Relaxed surfaces of AlSi2C2N (P63mc)

Miller indices refer to the conventional cell with roughly a = 3.1 Å, c = 15.1 Å. A slab's termination, or an adsorbate's site, needn't be the most stable one. Unless it was free, the lattice is the bulk crystal's, which may come from another functional.

A (10-10) slab (8 Al, 16 C, 8 N and 16 Si atoms), relaxed in r2SCAN:
48
Lattice="3.0839 0 0 0 15.1162 0 0 0 22.8226" pbc="T T F"
C 1.542 1.993 7.028
N 1.542 6.801 7.029
C 1.542 12.071 7.025
Al 1.542 0.143 7.124
Si 1.542 10.339 7.207
Si 1.542 5.161 7.25
Al 0 7.542 7.729
Si 0 2.522 7.808
C 0 9.526 7.766
Si 0 12.67 7.776
N 0 14.453 7.824
C 0 4.452 7.875
N 0 6.911 9.615
Si 0 10.19 9.633
C 0 12.106 9.62
Al 0 0.05 9.65
C 0 2.023 9.681
Si 0 5.131 9.682
Si 1.542 2.597 10.539
C 1.542 4.536 10.538
Al 1.542 7.585 10.493
C 1.542 9.575 10.472
Si 1.542 12.682 10.498
N 1.542 14.472 10.525
Al 1.542 0.027 12.329
Si 1.542 5.124 12.325
N 1.542 6.914 12.297
Si 1.542 10.155 12.284
C 1.542 12.094 12.285
C 1.542 2.017 12.35
C 0 9.581 13.141
Si 0 12.689 13.14
Si 0 2.632 13.19
C 0 4.548 13.203
Al 0 7.608 13.172
N 0 14.469 13.208
C 0 12.01 14.948
Si 0 5.111 15.046
N 0 6.895 14.998
Si 0 10.08 15.014
C 0 1.968 15.056
Al 0 15.1 15.094
Si 1.542 2.781 15.615
Si 1.542 12.719 15.572
Al 1.542 7.701 15.699
C 1.542 4.513 15.798
C 1.542 9.551 15.794
N 1.542 14.359 15.794

A (11-20) slab (14 Al, 28 C, 14 N and 28 Si atoms), relaxed in r2SCAN:
84
Lattice="5.3415 0 0 0 15.1162 0 0 0 23.1718" pbc="T T F"
C 1.774 1.971 6.944
C 3.568 9.529 6.944
C 3.556 4.463 6.99
N 1.811 6.837 7.01
C 1.785 12.021 6.99
N 3.531 14.395 7.01
Al 1.917 0.119 7.085
Al 3.424 7.677 7.085
Si 3.357 2.709 7.205
Si 1.962 5.19 7.196
Si 1.985 10.267 7.205
Si 3.38 12.748 7.196
Al 4.471 0.019 8.448
Si 0.895 2.582 8.441
Al 0.871 7.577 8.448
Si 4.447 10.14 8.441
C 4.465 1.995 8.488
C 0.872 4.509 8.499
Si 4.453 5.11 8.46
N 4.447 6.899 8.474
C 0.876 9.553 8.488
C 4.47 12.067 8.499
Si 0.888 12.668 8.46
N 0.895 14.457 8.474
Al 1.79 0.033 10.041
C 1.771 2.021 10.038
C 3.569 4.541 10.043
N 1.765 6.909 10.039
Al 3.552 7.591 10.041
C 3.57 9.579 10.038
C 1.773 12.099 10.043
N 3.576 14.467 10.039
Si 3.553 2.605 10.055
Si 1.785 5.119 10.057
Si 1.788 10.163 10.055
Si 3.557 12.678 10.057
Al 4.458 0.028 11.586
C 4.455 2.013 11.586
Si 0.893 2.6 11.586
C 0.884 4.532 11.586
Si 4.447 5.119 11.586
N 4.443 6.912 11.586
Al 0.884 7.586 11.586
C 0.887 9.571 11.586
Si 4.448 10.158 11.586
C 4.458 12.091 11.586
Si 0.895 12.677 11.586
N 0.898 14.47 11.586
Al 1.79 0.033 13.13
C 1.771 2.021 13.134
Si 3.553 2.605 13.117
C 3.569 4.541 13.129
Si 1.785 5.119 13.115
N 1.765 6.909 13.133
Al 3.552 7.591 13.13
C 3.57 9.579 13.134
Si 1.788 10.163 13.117
C 1.773 12.099 13.129
Si 3.557 12.678 13.115
N 3.576 14.467 13.133
Al 4.471 0.019 14.724
C 4.465 1.995 14.683
Si 0.895 2.582 14.73
C 0.872 4.509 14.673
Si 4.453 5.11 14.711
N 4.447 6.899 14.698
Al 0.871 7.577 14.724
C 0.876 9.553 14.683
Si 4.447 10.14 14.73
C 4.47 12.067 14.673
Si 0.888 12.668 14.711
N 0.895 14.457 14.698
Si 3.357 2.709 15.966
Si 1.962 5.19 15.976
Si 1.985 10.267 15.966
Si 3.38 12.748 15.976
Al 1.917 0.119 16.086
Al 3.424 7.677 16.086
C 1.774 1.971 16.228
C 3.556 4.463 16.182
N 1.811 6.837 16.162
C 3.568 9.529 16.228
C 1.785 12.021 16.182
N 3.531 14.395 16.162

A (21-30) slab (22 Al, 44 C, 22 N and 44 Si atoms), relaxed in r2SCAN:
132
Lattice="8.1593 0 0 0 15.1162 0 0 0 24.3511" pbc="T T F"
C 1.765 1.97 6.946
N 1.784 6.821 7.001
C 1.763 12.024 6.983
Al 1.869 0.124 7.098
Si 1.906 5.178 7.216
Si 1.924 10.279 7.217
C 3.507 4.455 7.336
C 3.512 9.515 7.281
Al 3.346 7.663 7.397
N 3.465 14.398 7.351
Si 3.261 2.699 7.52
Si 3.284 12.753 7.5
C 6.996 1.989 7.994
N 7.006 6.831 8.034
C 7.011 12.069 8.027
Al 7.055 0.135 8.126
Si 0.549 2.536 8.214
Si 7.076 5.189 8.24
Al 0.54 7.559 8.181
C 0.562 9.538 8.226
Si 7.075 10.33 8.227
Si 0.553 12.663 8.22
N 0.581 14.453 8.246
C 0.578 4.471 8.27
Al 4.113 0.026 8.937
Si 4.101 5.106 8.946
Si 4.092 10.142 8.911
C 4.108 1.997 8.991
N 4.093 6.895 8.953
C 4.112 12.066 8.979
Si 5.865 2.57 9.279
C 5.821 4.496 9.338
Al 5.834 7.574 9.261
C 5.827 9.55 9.301
Si 5.85 12.673 9.283
N 5.842 14.458 9.313
Al 1.186 0.038 9.988
C 1.173 2.023 9.99
Si 1.186 5.124 10.011
N 1.163 6.91 9.964
Si 1.185 10.176 9.997
C 1.17 12.106 9.976
Si 2.911 2.6 10.342
C 2.932 4.538 10.326
Al 2.909 7.586 10.31
C 2.929 9.576 10.303
Si 2.914 12.679 10.331
N 2.934 14.467 10.322
Al 6.416 0.041 11.013
C 6.406 2.02 11.017
Si 6.408 5.124 11.027
N 6.396 6.91 10.995
Si 6.408 10.175 11.01
C 6.404 12.1 11.001
Si 8.158 2.595 11.329
C 0 4.537 11.335
Al 8.154 7.583 11.314
C 8.158 9.576 11.315
Si -0.001 12.677 11.321
N 0.009 14.471 11.332
Al 3.504 0.03 12.009
C 3.507 2.014 12.021
Si 3.492 5.122 12.008
N 3.491 6.912 11.998
Si 3.49 10.161 11.996
C 3.507 12.092 12.002
C 5.235 4.533 12.35
Al 5.238 7.589 12.342
C 5.235 9.572 12.33
Si 5.25 12.68 12.343
Si 5.252 2.603 12.355
N 5.251 14.47 12.353
Al 0.588 0.025 13.038
C 0.584 2.017 13.036
Si 0.583 5.119 13.03
N 0.574 6.913 13.02
Si 0.584 10.153 13.022
C 0.583 12.095 13.016
Si 2.334 2.617 13.341
C 2.338 4.542 13.35
Al 2.326 7.599 13.338
C 2.336 9.579 13.334
Si 2.334 12.682 13.324
N 2.346 14.468 13.356
Al 5.833 0.028 14.041
C 5.813 2.018 14.049
Si 5.828 5.121 14.02
N 5.808 6.909 14.029
Si 5.832 10.158 14.009
C 5.81 12.096 14.025
Si 7.557 12.683 14.34
Si 7.557 2.618 14.354
C 7.572 4.547 14.376
Al 7.557 7.596 14.363
C 7.569 9.581 14.361
N 7.579 14.468 14.387
C 2.915 1.992 15.05
N 2.9 6.9 15.038
C 2.921 12.054 15.013
Al 2.908 0.016 15.09
Si 2.892 5.115 15.068
Si 2.877 10.128 15.072
Si 4.65 2.584 15.44
C 4.63 4.508 15.372
Al 4.629 7.584 15.414
C 4.634 9.555 15.36
Si 4.641 12.664 15.405
N 4.649 14.453 15.398
C 0.021 1.98 16.125
Si 1.667 2.772 16.124
Si 0.029 5.105 16.131
N 0.002 6.894 16.105
Si 0.034 10.094 16.137
C 0.004 12.03 16.081
Si 1.666 12.747 16.111
Al 0.043 0 16.17
Al 1.688 7.693 16.225
C 1.731 4.51 16.324
N 1.736 14.389 16.317
C 1.746 9.547 16.357
Si 5.481 10.257 16.831
Si 5.458 5.194 16.851
Al 5.396 0.105 16.954
N 5.278 6.84 17.001
C 5.235 12.013 17.015
C 5.23 1.957 17.07
Si 6.818 2.721 17.134
Si 6.837 12.736 17.135
Al 6.873 7.682 17.253
C 6.979 4.466 17.368
C 6.978 9.528 17.405
N 6.958 14.379 17.35

A (20-21) slab (16 Al, 32 C, 16 N and 32 Si atoms), relaxed in r2SCAN with the first 39 atoms held:
96
Lattice="3.0839 0 0 1.542 30.3501 0 0 0 25.2222" pbc="T T F"
Si 3.084 19.84 10.507
Si 1.542 12.233 10.728
N 3.084 21.626 10.664
N 1.542 14.019 10.886
Si 3.084 24.865 10.951
C 3.084 26.79 11.121
Si 1.542 17.258 11.172
C 1.542 19.183 11.342
Al 3.084 29.832 11.389
C 1.542 1.459 11.564
Al 1.542 22.225 11.611
Si 1.542 4.548 11.837
C 1.542 24.202 11.786
N 1.542 6.334 11.995
Si 1.542 27.291 12.059
N 1.542 29.077 12.216
Si 1.542 9.573 12.281
Si 3.084 1.965 12.503
C 1.542 11.498 12.451
C 3.084 3.891 12.673
Al 1.542 14.54 12.72
Al 3.084 6.933 12.941
C 1.542 16.517 12.894
C 3.084 8.909 13.116
Si 1.542 19.605 13.167
N 1.542 21.391 13.325
Si 3.084 11.998 13.389
N 3.084 13.784 13.547
Si 1.542 24.63 13.611
Si 3.084 17.023 13.833
C 1.542 26.555 13.781
C 3.084 18.948 14.003
Al 1.542 29.597 14.05
C 3.084 1.224 14.224
Al 3.084 21.99 14.272
C 3.084 23.967 14.446
Si 3.084 4.313 14.497
N 3.084 6.099 14.655
Si 3.084 27.056 14.719
Si 1.542 10.223 7.242
C 1.542 11.998 7.151
Al 1.542 15.049 7.557
C 1.542 16.918 7.626
C 3.084 9.501 7.772
Si 3.084 12.454 8.005
Si 1.542 20.089 8.105
N 1.542 21.744 8.068
N 3.084 14.239 8.221
Si 3.084 17.392 8.442
C 1.542 26.971 8.531
Si 1.542 25.233 8.563
C 3.084 19.321 8.655
Al 3.084 22.405 8.844
C 3.084 1.631 8.938
Al 1.542 30.134 8.885
C 3.084 24.375 9.053
Si 3.084 27.504 9.332
N 3.084 6.473 9.445
Si 3.084 4.835 9.463
N 3.084 29.274 9.52
Si 3.084 9.816 9.623
Si 1.542 2.116 9.744
C 3.084 11.748 9.812
C 1.542 4.03 9.979
Al 3.084 14.776 10.078
Al 1.542 7.192 10.184
C 3.084 16.754 10.266
C 1.542 9.151 10.446
N 3.084 28.85 14.899
Si 3.084 9.272 14.99
Si 1.542 1.738 15.113
C 3.084 11.192 15.136
C 1.542 3.618 15.287
Al 3.084 14.254 15.47
C 3.084 16.227 15.62
Al 1.542 6.726 15.654
C 1.542 8.641 15.673
Si 1.542 11.86 15.802
Si 3.084 19.35 15.888
N 3.084 21.133 16.024
N 1.542 13.479 16.133
Si 1.542 16.986 16.25
Si 3.084 24.302 16.346
C 3.084 26.243 16.459
C 1.542 18.692 16.59
Al 1.542 21.872 16.795
Al 3.084 29.317 16.816
C 1.542 0.976 16.962
Si 1.542 4.04 17.085
C 1.542 23.708 17.081
Si 1.542 26.906 17.136
N 1.542 5.786 17.339
N 1.542 28.534 17.466
Si 3.084 1.729 17.602
C 3.084 3.476 17.928
Al 3.084 5.663 18.487
